Relaxed surfaces of ScN2Hf (P4/nmm)

Miller indices refer to the conventional cell with roughly a = 3.2 Å, c = 18.0 Å. A slab's termination, or an adsorbate's site, needn't be the most stable one. Unless it was free, the lattice is the bulk crystal's, which may come from another functional.

A (001) slab (4 Hf, 8 N and 4 Sc atoms), relaxed in r2SCAN with the first 8 atoms held:
16
Lattice="3.1886 0 0 0 3.1886 0 0 0 30.7998" pbc="T T F"
N 2.391 2.391 6.224
Hf 0.797 0.797 6.373
N 0.797 0.797 8.43
Sc 2.391 2.391 8.577
N 2.391 2.391 10.739
Sc 0.797 0.797 10.762
N 0.797 0.797 12.992
Sc 2.391 2.391 12.969
Sc 0.797 0.797 15.171
N 2.391 2.391 15.279
N 0.797 0.797 17.445
Hf 2.391 2.391 17.468
Hf 0.797 0.797 19.734
N 2.391 2.391 19.745
Hf 2.391 2.391 21.885
N 0.797 0.797 22.091

A (001) slab (4 Hf, 8 N and 4 Sc atoms), relaxed in r2SCAN with the first 8 atoms held:
16
Lattice="3.1886 0 0 0 3.1886 0 0 0 30.7998" pbc="T T F"
N 0.797 0.797 6.201
Hf 2.391 2.391 6.411
Hf 0.797 0.797 8.552
N 2.391 2.391 8.569
N 0.797 0.797 10.819
Hf 2.391 2.391 10.859
N 2.391 2.391 13.033
Sc 0.797 0.797 13.125
N 0.797 0.797 15.296
Sc 2.391 2.391 15.339
Sc 0.797 0.797 17.529
N 2.391 2.391 17.553
Sc 2.391 2.391 19.715
N 0.797 0.797 19.862
Hf 0.797 0.797 21.919
N 2.391 2.391 22.069

A (001) slab with H added as an adsorbate (1 H, 16 Hf, 32 N and 16 Sc atoms), relaxed in r2SCAN with the first 32 atoms held:
65
Lattice="6.3773 0 0 0 6.3773 0 0 0 30.7998" pbc="T T F"
N 2.391 2.391 6.224
N 5.58 2.391 6.224
N 2.391 5.58 6.224
N 5.58 5.58 6.224
Hf 0.797 0.797 6.373
Hf 3.986 0.797 6.373
Hf 0.797 3.986 6.373
Hf 3.986 3.986 6.373
N 0.797 0.797 8.43
N 3.986 0.797 8.43
N 0.797 3.986 8.43
N 3.986 3.986 8.43
Sc 2.391 2.391 8.577
Sc 5.58 2.391 8.577
Sc 2.391 5.58 8.577
Sc 5.58 5.58 8.577
N 2.391 2.391 10.739
N 5.58 2.391 10.739
N 2.391 5.58 10.739
N 5.58 5.58 10.739
Sc 0.797 0.797 10.762
Sc 3.986 0.797 10.762
Sc 0.797 3.986 10.762
Sc 3.986 3.986 10.762
N 0.797 0.797 12.992
N 3.986 0.797 12.992
Sc 2.391 2.391 12.969
Sc 5.58 2.391 12.969
N 0.797 3.986 12.992
N 3.986 3.986 12.992
Sc 2.391 5.58 12.969
Sc 5.58 5.58 12.969
Sc 0.797 0.797 15.172
Sc 3.986 0.797 15.172
Sc 0.797 3.986 15.172
Sc 3.986 3.986 15.172
N 2.391 2.391 15.27
N 5.58 2.391 15.279
N 2.391 5.58 15.279
N 5.58 5.58 15.281
N 0.794 0.794 17.441
N 3.989 0.794 17.441
Hf 2.391 2.391 17.448
N 0.794 3.989 17.441
N 3.989 3.989 17.441
Hf 5.58 2.391 17.471
Hf 2.391 5.58 17.471
Hf 5.58 5.58 17.456
Hf 0.824 0.824 19.728
Hf 3.959 0.824 19.728
Hf 0.824 3.959 19.728
Hf 3.959 3.959 19.728
N 2.391 2.391 19.773
N 5.58 2.391 19.787
N 2.391 5.58 19.787
N 5.58 5.58 19.789
Hf 5.58 2.391 21.916
Hf 2.391 5.58 21.916
Hf 5.58 5.58 21.897
N 0.787 0.787 22.04
N 3.996 0.787 22.04
N 0.787 3.996 22.04
N 3.996 3.996 22.04
Hf 2.391 2.391 22.159
H 2.391 2.391 24.044

A (001) slab with H added as an adsorbate (1 H, 16 Hf, 32 N and 16 Sc atoms), relaxed in r2SCAN with the first 32 atoms held:
65
Lattice="6.3773 0 0 0 6.3773 0 0 0 30.7998" pbc="T T F"
N 0.797 0.797 6.201
N 3.986 0.797 6.201
N 0.797 3.986 6.201
N 3.986 3.986 6.201
Hf 2.391 2.391 6.411
Hf 5.58 2.391 6.411
Hf 2.391 5.58 6.411
Hf 5.58 5.58 6.411
Hf 0.797 0.797 8.552
Hf 3.986 0.797 8.552
N 2.391 2.391 8.569
N 5.58 2.391 8.569
Hf 0.797 3.986 8.552
Hf 3.986 3.986 8.552
N 2.391 5.58 8.569
N 5.58 5.58 8.569
N 0.797 0.797 10.819
N 3.986 0.797 10.819
N 0.797 3.986 10.819
N 3.986 3.986 10.819
Hf 2.391 2.391 10.859
Hf 5.58 2.391 10.859
Hf 2.391 5.58 10.859
Hf 5.58 5.58 10.859
N 2.391 2.391 13.033
N 5.58 2.391 13.033
N 2.391 5.58 13.033
N 5.58 5.58 13.033
Sc 0.797 0.797 13.125
Sc 3.986 0.797 13.125
Sc 0.797 3.986 13.125
Sc 3.986 3.986 13.125
N 0.797 0.797 15.299
N 3.986 0.797 15.299
Sc 2.392 2.391 15.332
Sc 5.58 2.391 15.332
N 0.797 3.986 15.296
N 3.986 3.986 15.299
Sc 2.392 5.581 15.332
Sc 5.58 5.581 15.332
Sc 0.797 0.797 17.522
Sc 3.986 0.797 17.533
Sc 0.797 3.986 17.523
Sc 3.986 3.986 17.522
N 2.393 2.39 17.558
N 5.578 2.39 17.558
N 2.393 5.582 17.558
N 5.578 5.582 17.558
Sc 2.367 2.416 19.728
Sc 5.604 2.416 19.728
Sc 2.367 5.556 19.728
Sc 5.604 5.556 19.728
N 0.797 3.986 19.83
N 0.797 0.797 19.882
N 3.986 0.797 19.859
N 3.986 3.986 19.882
Hf 0.797 0.797 21.94
Hf 3.986 0.797 21.897
Hf 3.986 3.986 21.94
N 2.404 2.379 22.03
N 5.568 2.379 22.03
N 2.404 5.592 22.03
N 5.568 5.592 22.03
Hf 0.797 3.986 22.143
H 0.797 3.986 24.052
